Relaxed structures: ZrCoC

One point defect at a time was put into ZrCoC: C vacancy (9-fold site); Co vacancy; C interstitial. The perfect cell has 27 atoms. Its lattice was held, and the atoms relaxed.

A neutral C vacancy (9-fold site) in ZrCoC (P-62m), 27-atom cell, spin-polarized, relaxed in r2SCAN:
{"group": "R3", "cell": {"a": 10.456, "c": 9.773}, "sites": [["C", "3a", 0, 0, 0.1789], ["C", "3a", 0, 0, 0.8305], ["C", "9b", 0.0008, 0.324, 0.8357], ["C", "9b", 0.0097, 0.6989, 0.6524], ["Co", "9b", 0.0616, 0.5856, 0.1413], ["Co", "9b", 0.0782, 0.5805, 0.5113], ["Co", "9b", 0.0812, 0.8292, 0.1832], ["Zr", "9b", 0.1889, 0.477, 0.3296], ["Zr", "9b", 0.1938, 0.4637, 0.006], ["Zr", "9b", 0.1958, 0.0642, 0.004]]}

A neutral C vacancy (9-fold site) in ZrCoC (P-62m), 27-atom cell, spin-polarized, relaxed in PBEsol:
{"group": "R3", "cell": {"a": 10.273, "c": 9.794}, "sites": [["C", "3a", 0, 0, 0.1728], ["C", "3a", 0, 0, 0.8348], ["C", "9b", 0.0003, 0.3445, 0.1681], ["C", "9b", 0.0029, 0.6857, 0.3167], ["Co", "9b", 0.059, 0.5889, 0.1625], ["Co", "9b", 0.0739, 0.8225, 0.1536], ["Co", "9b", 0.0809, 0.5723, 0.5239], ["Zr", "9b", 0.1873, 0.4747, 0.0014], ["Zr", "9b", 0.1936, 0.0634, 0.6656], ["Zr", "9b", 0.1959, 0.4621, 0.6723]]}

A neutral Co vacancy in ZrCoC (P-62m), 27-atom cell, spin-polarized, relaxed in r2SCAN:
26
Lattice="3.0185 -5.2282 -3.2578 -6.037 0 -3.2578 3.0185 5.2282 -3.2578" pbc="T T T"
Co 0.747 -1.286 -8.099
Co -1.45 0 -8.126
Co 0.747 1.286 -8.099
C 0.039 0 -6.557
Zr 2.537 0 -6.564
Zr -1.241 -2.127 -6.522
C 5.997 0 -6.477
Zr -1.241 2.127 -6.522
Co 0.755 -1.251 -5.041
Co 0.755 1.251 -5.041
C -0.048 -3.389 -4.873
C 2.982 -1.763 -4.886
C -3.022 -1.722 -4.882
Co -1.455 0 -4.945
C -3.022 1.722 -4.882
C 2.982 1.763 -4.886
C -0.048 3.389 -4.873
C 0.056 0 -3.49
Zr 1.765 -3.104 -3.255
Zr 2.377 0 -3.256
Zr 1.765 3.104 -3.255
Zr -1.186 -2.013 -3.227
Zr -3.532 0 -3.193
Zr -1.186 2.013 -3.227
Co 0.695 -1.228 -1.436
Co 0.695 1.228 -1.436

A neutral Co vacancy in ZrCoC (P-62m), 27-atom cell, spin-polarized, relaxed in PBEsol:
26
Lattice="2.9655 -5.1364 -3.2646 -5.931 0 -3.2646 2.9655 5.1364 -3.2646" pbc="T T T"
C 0.085 0 -9.693
Co -1.367 0 -8.273
Co 0.726 -1.241 -8.046
Co 0.726 1.241 -8.046
Zr 2.5 0 -6.573
Zr -1.248 -2.105 -6.537
C -0.024 0 -6.547
Zr -1.248 2.105 -6.537
Co 0.723 -1.215 -5.012
Co 0.723 1.215 -5.012
C -0.095 -3.318 -4.877
C -2.982 -1.686 -4.887
C 2.953 -1.741 -4.906
C -2.982 1.686 -4.887
C 2.953 1.741 -4.906
C -0.095 3.318 -4.877
Co -1.393 0 -4.841
C 0.124 0 -3.421
Zr 1.754 -3.051 -3.287
Zr 2.423 0 -3.274
Zr 1.754 3.051 -3.287
Zr -1.198 -1.998 -3.213
Zr -3.506 0 -3.213
Zr -1.198 1.998 -3.213
Co 0.646 -1.207 -1.61
Co 0.646 1.207 -1.61

A neutral C interstitial in ZrCoC (P-62m), 27-atom cell, spin-polarized, relaxed in r2SCAN:
{"group": "R3m", "cell": {"a": 10.456, "c": 9.773}, "sites": [["C", "3a", 0, 0, 0.2553], ["C", "3a", 0, 0, 0.3985], ["C", "3a", 0, 0, 0.6801], ["C", "3a", 0, 0, 0.9764], ["C", "18c", 0.003, 0.3394, 0.8272], ["Co", "9b", 0.0792, 0.1585, 0.5266], ["Co", "9b", 0.0815, 0.163, 0.8261], ["Co", "9b", 0.0821, 0.1642, 0.1334], ["Zr", "9b", 0.191, 0.382, 0.3316], ["Zr", "9b", 0.1975, 0.3949, 0.6578], ["Zr", "9b", 0.2056, 0.4112, 0.9928]]}

A neutral C interstitial in ZrCoC (P-62m), 27-atom cell, spin-polarized, relaxed in PBEsol:
{"group": "R3m", "cell": {"a": 10.273, "c": 9.794}, "sites": [["C", "3a", 0, 0, 0.2574], ["C", "3a", 0, 0, 0.3986], ["C", "3a", 0, 0, 0.6787], ["C", "3a", 0, 0, 0.976], ["C", "18c", 0.0023, 0.33, 0.1607], ["Co", "9b", 0.0802, 0.1604, 0.5242], ["Co", "9b", 0.0804, 0.1608, 0.8226], ["Co", "9b", 0.0834, 0.1668, 0.1383], ["Zr", "9b", 0.1909, 0.3818, 0.3322], ["Zr", "9b", 0.1982, 0.3965, 0.658], ["Zr", "9b", 0.205, 0.4099, 0.9927]]}
